Relaxed structures from a DFT study of the reaction PH3(g) + H* → PH2* + H2(g) (exchange with a surface group; the two bonds swap partners) at a surface Si atom on H-covered Si(110)

They can include metastable forms and reference structures, such as a clean host or a free molecule. Learned potentials proposed many of the starting structures, and made any amorphous part.

A slab (H27PSi60), relaxed in r2SCAN+rVV10 with the first 24 atoms held:
88
Lattice="11.5311 0 0 0 10.8716 0 0 0 27.5" pbc="T T F"
H 0 0.499 6
H 3.844 0.499 6
H 7.687 0.499 6
H 1.922 3.578 6
H 5.766 3.578 6
H 9.609 3.578 6
H 0 5.934 6
H 3.844 5.934 6
H 7.687 5.934 6
H 1.922 9.014 6
H 5.766 9.014 6
H 9.609 9.014 6
Si 0 1.359 7.217
Si 3.844 1.359 7.217
Si 7.687 1.359 7.217
Si 1.922 2.718 7.217
Si 5.766 2.718 7.217
Si 9.609 2.718 7.217
Si 0 6.795 7.217
Si 3.844 6.795 7.217
Si 7.687 6.795 7.217
Si 1.922 8.154 7.217
Si 5.766 8.154 7.217
Si 9.609 8.154 7.217
Si 0 0 9.13
Si 3.843 -0.001 9.129
Si 7.687 0 9.13
Si 1.922 4.078 9.13
Si 5.765 4.078 9.13
Si 9.609 4.077 9.129
Si 0 5.435 9.129
Si 3.843 5.435 9.131
Si 7.687 5.434 9.129
Si 1.921 9.514 9.129
Si 5.765 9.514 9.129
Si 9.609 9.514 9.13
Si 0 1.36 11.049
Si 3.843 1.36 11.046
Si 7.686 1.36 11.048
Si 5.764 2.72 11.05
Si 9.608 2.718 11.048
Si -0.001 6.794 11.048
Si 7.687 6.794 11.048
Si 1.921 8.152 11.045
Si 5.765 8.152 11.045
Si 9.609 8.153 11.048
Si 1.922 2.72 11.05
Si 3.843 6.794 11.05
Si 0 -0.001 12.966
Si 7.686 -0.001 12.966
Si 1.924 4.079 12.971
Si 5.762 4.079 12.971
Si 9.608 4.075 12.968
Si -0.001 5.434 12.968
Si 3.843 5.445 12.978
Si 7.687 5.435 12.968
Si 1.92 9.51 12.963
Si 5.765 9.51 12.963
Si 9.608 9.512 12.967
Si 3.843 10.868 12.962
Si 0 1.365 14.878
Si 3.843 1.363 14.872
Si 7.686 1.365 14.878
Si 1.922 2.707 14.879
Si 5.764 2.707 14.879
Si 9.609 2.707 14.878
Si -0.001 6.803 14.876
Si 3.843 6.814 14.894
Si 7.686 6.803 14.877
Si 9.608 8.144 14.877
Si 1.916 8.151 14.877
Si 5.769 8.151 14.877
H 0.001 0.491 16.092
H 3.843 0.482 16.082
H 7.685 0.492 16.092
H 1.925 3.576 16.096
H 5.76 3.577 16.095
H 9.609 3.58 16.092
H 0 5.93 16.091
H 3.842 5.935 16.102
H 7.686 5.931 16.091
H 1.894 9.039 16.078
H 5.79 9.039 16.078
H 9.609 9.018 16.09
H 2.82 10.339 18.462
H 4.878 10.336 18.503
P 3.845 9.369 18.618
H 3.816 9.458 20.035

A slab (H27PSi60), relaxed in r2SCAN+rVV10 with the first 24 atoms held:
88
Lattice="11.5311 0 0 0 10.8716 0 0 0 27.5" pbc="T T F"
H 0 0.499 6
H 3.844 0.499 6
H 7.687 0.499 6
H 1.922 3.578 6
H 5.766 3.578 6
H 9.609 3.578 6
H 0 5.934 6
H 3.844 5.934 6
H 7.687 5.934 6
H 1.922 9.014 6
H 5.766 9.014 6
H 9.609 9.014 6
Si 0 1.359 7.217
Si 3.844 1.359 7.217
Si 7.687 1.359 7.217
Si 1.922 2.718 7.217
Si 5.766 2.718 7.217
Si 9.609 2.718 7.217
Si 0 6.795 7.217
Si 3.844 6.795 7.217
Si 7.687 6.795 7.217
Si 1.922 8.154 7.217
Si 5.766 8.154 7.217
Si 9.609 8.154 7.217
Si 0 -0.001 9.13
Si 3.843 0 9.13
Si 7.687 -0.001 9.13
Si 1.922 4.077 9.13
Si 5.765 4.077 9.13
Si 9.61 4.077 9.13
Si 0 5.435 9.13
Si 3.843 5.435 9.13
Si 7.688 5.434 9.127
Si 1.922 9.513 9.13
Si 5.765 9.514 9.129
Si 9.61 9.514 9.13
Si 0 1.358 11.049
Si 3.844 1.358 11.05
Si 7.687 1.358 11.05
Si 1.922 2.717 11.049
Si 5.765 2.717 11.048
Si 9.61 2.717 11.049
Si 0 6.796 11.049
Si 3.844 6.796 11.048
Si 7.688 6.796 11.042
Si 1.922 8.155 11.05
Si 5.765 8.154 11.047
Si 9.609 8.155 11.049
Si 0 0.001 12.97
Si 3.845 0 12.971
Si 7.686 0 12.971
Si 1.922 4.077 12.968
Si 5.766 4.077 12.967
Si 9.609 4.076 12.967
Si 0 5.436 12.969
Si 3.844 5.436 12.967
Si 7.688 5.436 12.958
Si 1.922 9.513 12.97
Si 5.766 9.509 12.969
Si 9.609 9.513 12.97
Si -0.001 1.369 14.879
Si 3.845 1.371 14.88
Si 7.686 1.37 14.882
Si 1.922 2.711 14.879
Si 5.766 2.715 14.881
Si 9.608 2.712 14.881
Si 0 6.802 14.881
Si 3.843 6.801 14.879
Si 7.69 6.798 14.869
Si 1.922 8.145 14.881
Si 5.767 8.141 14.881
Si 9.609 8.144 14.88
H -0.001 0.495 16.093
H 3.845 0.498 16.094
H 7.685 0.496 16.096
H 1.922 3.585 16.092
H 5.766 3.592 16.093
H 9.608 3.587 16.093
H -0.001 5.929 16.095
H 3.837 5.922 16.089
H 7.702 5.899 16.064
H 1.924 9.017 16.095
H 5.769 9.022 16.089
H 9.604 9.017 16.094
H 5.704 6.601 17.874
H 7.371 7.772 18.168
P 6.797 6.627 18.78
H 6.085 7.403 19.733

A slab (H25PSi60), relaxed in r2SCAN+rVV10 with the first 24 atoms held:
86
Lattice="11.5311 0 0 0 10.8716 0 0 0 27.5" pbc="T T F"
H 0 0.499 6
H 3.844 0.499 6
H 7.687 0.499 6
H 1.922 3.578 6
H 5.766 3.578 6
H 9.609 3.578 6
H 0 5.934 6
H 3.844 5.934 6
H 7.687 5.934 6
H 1.922 9.014 6
H 5.766 9.014 6
H 9.609 9.014 6
Si 0 1.359 7.217
Si 3.844 1.359 7.217
Si 7.687 1.359 7.217
Si 1.922 2.718 7.217
Si 5.766 2.718 7.217
Si 9.609 2.718 7.217
Si 0 6.795 7.217
Si 3.844 6.795 7.217
Si 7.687 6.795 7.217
Si 1.922 8.154 7.217
Si 5.766 8.154 7.217
Si 9.609 8.154 7.217
Si 0 -0.001 9.129
Si 3.846 0.001 9.13
Si 7.685 0.001 9.13
Si 1.924 4.079 9.128
Si 5.765 4.075 9.138
Si 9.607 4.078 9.128
Si 0 5.431 9.126
Si 3.845 5.435 9.13
Si 7.686 5.434 9.13
Si 1.923 9.514 9.129
Si 5.765 9.512 9.131
Si 9.607 9.514 9.129
Si 0.001 1.371 11.039
Si 3.847 1.364 11.046
Si 7.685 1.366 11.045
Si 1.926 2.724 11.047
Si 9.607 2.723 11.048
Si 11.53 6.787 11.044
Si 1.919 8.145 11.041
Si 5.766 8.146 11.046
Si 9.61 8.146 11.041
Si 5.765 2.728 11.074
Si 3.844 6.789 11.052
Si 7.686 6.787 11.052
Si 1.911 9.516 12.946
Si 9.619 9.522 12.944
Si 3.841 10.854 12.946
Si 7.691 10.864 12.949
Si 0.001 0.014 12.952
Si 1.922 4.078 12.972
Si 5.76 4.079 13.019
Si 9.608 4.075 12.974
Si 3.841 5.442 12.985
Si 7.687 5.437 12.983
Si 11.53 5.436 12.971
Si 5.77 9.505 12.962
Si 3.837 1.331 14.857
Si 7.686 1.342 14.863
Si 11.529 1.365 14.875
Si 1.927 2.697 14.872
Si 5.757 2.671 14.919
Si 9.6 2.699 14.878
Si 0.003 6.816 14.872
Si 3.831 6.835 14.879
Si 7.714 6.837 14.871
Si 1.913 8.173 14.865
Si 5.771 8.154 14.886
Si 9.628 8.178 14.861
H 0.002 0.481 16.081
H 3.825 0.463 16.076
H 7.694 0.467 16.076
H 1.931 3.566 16.089
H 9.589 3.57 16.095
H 3.788 5.987 16.107
H 7.782 5.99 16.098
H 11.529 5.953 16.093
H 5.773 9.038 16.091
H 1.904 9.052 16.074
H 9.628 9.053 16.073
H 6.165 4.824 16.73
P 5.694 3.522 17.03
H 4.329 3.908 16.968
